Relaxed crystal structures

Ca2Rh3Ga5 (Ibam), relaxed in r2SCAN:
{"group": "Ibam", "cell": {"a": 9.736, "b": 12.788, "c": 5.769}, "sites": [["Ca", "8j", 0.2269, 0.3559, 0], ["Rh", "4a", 0, 0, 0.25], ["Rh", "8j", 0.0805, 0.648, 0], ["Ga", "4b", 0.5, 0, 0.25], ["Ga", "8g", 0, 0.203, 0.25], ["Ga", "8j", 0.1798, 0.0857, 0]]}

La2Rh3Al5 (Ibam), relaxed in r2SCAN:
{"group": "Ibam", "cell": {"a": 10.37, "b": 12.779, "c": 5.771}, "sites": [["La", "8j", 0.2226, 0.3586, 0], ["Rh", "4a", 0, 0, 0.25], ["Rh", "8j", 0.0982, 0.6435, 0], ["Al", "4b", 0.5, 0, 0.25], ["Al", "8g", 0, 0.2086, 0.25], ["Al", "8j", 0.1638, 0.0875, 0]]}

Er2Rh3Ga5 (Ibam), relaxed in r2SCAN:
{"group": "Ibam", "cell": {"a": 9.716, "b": 12.764, "c": 5.602}, "sites": [["Er", "8j", 0.2259, 0.3575, 0], ["Rh", "4a", 0, 0, 0.25], ["Rh", "8j", 0.0855, 0.651, 0], ["Ga", "4b", 0.5, 0, 0.25], ["Ga", "8g", 0, 0.2014, 0.25], ["Ga", "8j", 0.1792, 0.0864, 0]]}

Ho2Rh3Si5 (Ibam), relaxed in r2SCAN:
{"group": "Ibam", "cell": {"a": 9.825, "b": 11.559, "c": 5.692}, "sites": [["Ho", "8j", 0.2308, 0.3682, 0], ["Rh", "4a", 0, 0, 0.25], ["Rh", "8j", 0.1094, 0.6402, 0], ["Si", "4b", 0.5, 0, 0.25], ["Si", "8g", 0, 0.2214, 0.25], ["Si", "8j", 0.1576, 0.1053, 0]]}

Ca2Rh3Ge5 (Ibam), relaxed in r2SCAN:
{"group": "Ibam", "cell": {"a": 10, "b": 12.396, "c": 5.782}, "sites": [["Ca", "8j", 0.2295, 0.3614, 0], ["Rh", "4a", 0, 0, 0.25], ["Rh", "8j", 0.0963, 0.6427, 0], ["Ge", "4b", 0.5, 0, 0.25], ["Ge", "8g", 0, 0.2126, 0.25], ["Ge", "8j", 0.1689, 0.0951, 0]]}

Ca2Rh3Al5 (Ibam), relaxed in r2SCAN:
{"group": "Ibam", "cell": {"a": 9.796, "b": 12.816, "c": 5.736}, "sites": [["Ca", "8j", 0.2226, 0.3494, 0], ["Rh", "4a", 0, 0, 0.25], ["Rh", "8j", 0.0804, 0.6486, 0], ["Al", "4b", 0.5, 0, 0.25], ["Al", "8g", 0, 0.2014, 0.25], ["Al", "8j", 0.1828, 0.0802, 0]]}
